Relaxed point defects in TiTaC2 (R-3m)

Each is one defect in a periodic cell, named by the atoms that it adds and removes. Nearby atoms may have rearranged, and its site needn't be the most stable one. Unless it was free, the lattice is the bulk crystal's, which may come from another functional.

Te in place of one C atom (C29Ta15TeTi15), relaxed in r2SCAN:
60
Lattice="4.6713 -6.293 -5.0697 3.1142 -7.192 5.0697 -7.7855 -0.899 -5.0697" pbc="T T T"
Ta -1.393 -8.174 -7.775
Ta -3.101 -5.215 -7.784
C -1.567 -9.897 -6.333
C 0.01 -7.18 -6.344
C -4.659 -4.485 -6.309
Te -3.111 -7.191 -6.146
Ti -0.003 -8.987 -5.073
Ti 1.587 -6.285 -5.116
Ti -3.104 -3.593 -5.063
Ti -1.292 -6.13 -4.928
C -0.012 -10.728 -3.874
C 1.501 -8.11 -3.873
C -4.613 -2.728 -3.87
C 1.563 -13.482 -3.844
C 3.102 -10.785 -3.829
C -1.555 -8.09 -3.809
C 4.667 -8.087 -3.834
C -3.103 -5.387 -3.81
C 0.069 -5.363 -3.757
C 3.12 -5.397 -3.833
C -1.546 -2.703 -3.817
Ta 2.967 -7.29 -2.714
Ta 3.126 -12.585 -2.547
Ta -1.566 -9.876 -2.501
Ta 1.565 -9.893 -2.534
Ta 4.657 -9.895 -2.531
Ta -3.119 -7.192 -2.542
Ta -0.016 -7.188 -2.493
Ta -4.655 -4.501 -2.508
Ta -1.555 -4.476 -2.498
Ta 1.562 -4.498 -2.506
Ta -3.087 -1.795 -2.539
C 1.575 -11.682 -1.266
C -3.114 -8.987 -1.258
C 0.001 -8.99 -1.257
C -4.671 -6.293 -1.261
C -1.562 -6.294 -1.251
C -3.115 -3.596 -1.259
C -1.557 -0.899 -1.256
C 4.671 -11.69 -1.249
C 3.095 -8.995 -1.246
C 1.55 -6.309 -1.234
C -0.006 -3.592 -1.235
Ti 3.115 -10.79 0.003
Ti 6.232 -10.817 -0.036
Ti -1.533 -8.074 -0.016
Ti 1.551 -8.091 0.006
Ti -3.083 -5.386 -0.029
Ti -0.043 -5.391 0.014
Ti -1.559 -2.721 -0.037
Ti 1.524 -2.686 -0.024
Ti 4.657 -8.401 0.138
Ti 2.842 -5.252 0.139
C 0.002 -7.195 1.244
C 4.678 -9.965 1.313
C 3.102 -7.202 1.265
C 1.487 -4.455 1.303
Ta 1.537 -6.303 2.542
Ta 3.087 -8.995 2.557
Ti 3.113 -7.19 5.045
